Relaxed structures from a DFT study of an adlayer of CH on Mo/N-terminated β-Mo2N(001)

They can include metastable forms and reference structures, such as a clean host or a free molecule. Learned potentials proposed many of the starting structures, and made any amorphous part.

A slab (C14H14Mo72N36), relaxed in rev-vdW-DF2 with the first 72 atoms held:
136
Lattice="12.0037 0 0 -3.0009 9.0027 0 0 0 27.5" pbc="T T F"
Mo 1.511 1.5 6
Mo 7.512 1.5 6
Mo -1.49 4.501 6
Mo 4.511 4.501 6
Mo 1.51 7.502 6
Mo 7.512 7.502 6
N 0.01 0 6.094
N 6.012 0 6.094
N 3.011 3.001 6.094
N 9.013 3.001 6.094
N 0.01 6.002 6.094
N 6.012 6.002 6.094
Mo 4.511 1.5 6.189
Mo 10.513 1.5 6.189
Mo 1.511 4.501 6.189
Mo 7.512 4.501 6.189
Mo -1.49 7.502 6.189
Mo 4.511 7.502 6.189
Mo 3.011 0 7.997
Mo 9.013 0 7.997
Mo 0.01 3.001 7.997
Mo 6.012 3.001 7.997
Mo 3.011 6.002 7.997
Mo 9.013 6.002 7.997
N 1.511 1.5 8.091
N 7.512 1.5 8.091
N -1.49 4.501 8.091
N 4.511 4.501 8.091
N 1.51 7.502 8.091
N 7.512 7.502 8.091
Mo 0.01 0 8.185
Mo 6.012 0 8.185
Mo 3.011 3.001 8.185
Mo 9.013 3.001 8.185
Mo 0.01 6.002 8.185
Mo 6.012 6.002 8.185
Mo 4.511 1.5 9.993
Mo 10.513 1.5 9.993
Mo 1.511 4.501 9.993
Mo 7.512 4.501 9.993
Mo -1.49 7.502 9.993
Mo 4.511 7.502 9.993
N 3.011 0 10.088
N 9.013 0 10.088
N 0.01 3.001 10.088
N 6.012 3.001 10.088
N 3.011 6.002 10.088
N 9.013 6.002 10.088
Mo 1.511 1.5 10.182
Mo 7.512 1.5 10.182
Mo -1.49 4.501 10.182
Mo 4.511 4.501 10.182
Mo 1.51 7.502 10.182
Mo 7.512 7.502 10.182
Mo 0.01 0 11.99
Mo 6.012 0 11.99
Mo 3.011 3.001 11.99
Mo 9.013 3.001 11.99
Mo 0.01 6.002 11.99
Mo 6.012 6.002 11.99
N 4.511 1.5 12.084
N 10.513 1.5 12.084
N 1.511 4.501 12.084
N 7.512 4.501 12.084
N -1.49 7.502 12.084
N 4.511 7.502 12.084
Mo 3.011 0 12.178
Mo 9.013 0 12.178
Mo 0.01 3.001 12.178
Mo 6.012 3.001 12.178
Mo 3.011 6.002 12.178
Mo 9.013 6.002 12.178
Mo 1.492 7.549 13.905
Mo 1.489 1.494 14.033
N 3.01 2.996 14.023
N 9.012 2.979 14.048
Mo -1.465 4.497 14.007
Mo 7.47 7.478 14.039
N 5.991 0.014 14.088
Mo 7.486 1.486 14.108
Mo 4.529 4.512 14.066
N 0.07 6.011 14.107
N 6.008 5.964 14.085
N 9.005 8.952 14.116
Mo 10.56 1.476 14.212
Mo 4.545 1.586 14.215
Mo 1.551 4.51 14.207
Mo -1.468 7.429 14.176
Mo 4.495 7.514 14.174
Mo 7.578 4.489 14.279
Mo -0.262 3.199 15.977
Mo 2.83 0.054 16.069
N 1.584 1.931 16.133
Mo 9.079 2.821 16.09
Mo 6.062 2.993 16.133
Mo 3.249 3.282 16.106
N 1.502 7.78 16.128
Mo 8.881 0.014 16.168
Mo 6.18 0.071 16.166
Mo 5.776 6.013 16.164
Mo 0.051 6.148 16.231
N 7.196 7.482 16.184
Mo -2.78 8.603 16.163
C 10.661 1.335 16.33
C 1.446 4.502 16.392
C 7.683 4.475 16.449
Mo 9.465 5.81 16.389
Mo 2.93 6.118 16.446
C 4.437 1.551 16.473
C -1.275 7.524 17.129
C 4.489 7.54 17.108
C 1.407 1.057 17.208
C 8.094 7.193 17.218
H 11.075 1.196 17.35
H 1.245 4 17.381
C 1.444 7.182 17.435
H 4.304 1.085 17.495
H 7.581 4.817 17.494
N 8.248 1.536 17.621
C 6.814 1.62 17.571
C 5.374 4.443 17.6
N 3.957 4.487 17.648
N -1.17 5.074 17.565
C 10.671 3.72 17.657
C 8.917 0.544 18.22
H 1.458 1.441 18.239
H -1.272 7.574 18.233
H 4.563 7.555 18.219
C 3.164 5.319 18.324
H 7.741 7.313 18.256
H 1.357 7.821 18.324
H 6.324 1.38 18.54
H 10.46 3.268 18.638
H 5.862 4.631 18.579
H 8.527 0.136 19.171
H 3.423 5.669 19.334
